Relaxed crystal structures

Fe6Ga5 (C2/m), relaxed in r2SCAN:
{"group": "C2/m", "cell": {"a": 10.052, "b": 7.88, "c": 7.648, "beta": 107.09}, "sites": [["Fe", "4e", 0.25, 0.25, 0], ["Fe", "4g", 0, 0.207, 0], ["Fe", "4i", 0.1082, 0, 0.8111], ["Fe", "4i", 0.3679, 0, 0.4944], ["Fe", "8j", 0.2236, 0.2753, 0.3298], ["Ga", "4i", 0.1183, 0, 0.4726], ["Ga", "4i", 0.1878, 0, 0.1613], ["Ga", "4i", 0.3745, 0, 0.9055], ["Ga", "8j", 0.0387, 0.3026, 0.7049]]}
